LaNi3Ag2 (Cmmm)

LaNi3Ag2 was modelled from LaNi3Cu2 (Cmmm; itself a constructed crystal) by replacing Cu by Ag.

The geometry is from r2SCAN (500 eV cutoff) under symmetry constraints. Values from the hybrid HSE06 follow a separate relaxation.

Computing times, on virtual CPUs of a shared AMD EPYC server
Method | k-points | One run
r2SCAN | 9×9×10 | 2.3 min on 1 CPU
r2SCAN+rVV10 | 9×9×10 | 96 s on 1 CPU
HSE06 | 7×7×8 | 75 s on 6 CPUs
One run is the wall time to compute the 6-atom cell from scratch, at fixed geometry with those k-points, plus any analysis of its bands, orbitals and charges, which differs between methods.

The properties listed below are for a state with no moment on Ni. The plasma energy is the unscreened one, from the bands' slopes on the Fermi surface, which was sampled on a fine grid of its own, and not on the k-mesh. It is not the plasmon's energy, which is shifted by transitions between bands. Among metals that have been measured, Drude fits to optical data mostly come within 10% of such values for simple and noble metals. They are up to about 40% lower for transition metals and their compounds, and lower still for strongly correlated ones. The mean over directions is a root mean square. The resistivity is only the part that phonons cause in a perfect, ordered crystal, by the Boltzmann equation with harmonic phonons and no thermal expansion. In tests, half of 74 compounds measured 1.1 to 2 times r2SCAN's value, or 1.2 to 2.1 times PBEsol's, in part from their defects. A quarter measured more, carbides often several times as much, and a few about a third less than was computed. The mean over directions is the inverse of the mean conductivity, and is near a polycrystal's value. HSE06 tends to make a metal's bands too wide and its moments too large, so a GGA is often nearer to measurement.

The crystal is orthorhombic (Cmmm). Its primitive cell in extended XYZ format, in Å:
6
Lattice="2.7017 -4.4743 0 2.7017 4.4743 0 0 0 4.151" pbc="T T T"
Ni 2.702 0 2.076
Ni 2.702 -1.222 0
Ni 2.702 1.222 0
Ag 1.351 2.237 2.076
Ag 1.351 -2.237 2.076
La 0 0 0

Method | Formation energy (eV/atom) | Volume per atom (Å³) | Resistivity from phonons at 300 K (mean over directions), in μΩ cm | Drude plasma energy (mean over directions), in eV
r2SCAN | −0.123 | 16.73 | 20.3 | 3.51
HSE06 | −0.096 | 16.86 | n/a | n/a

It has no band gap in r2SCAN, and the states at the Fermi level are mainly Ni d. It has none in HSE06 either.

At 0 K, r2SCAN finds no imaginary vibration in a supercell of 72 atoms.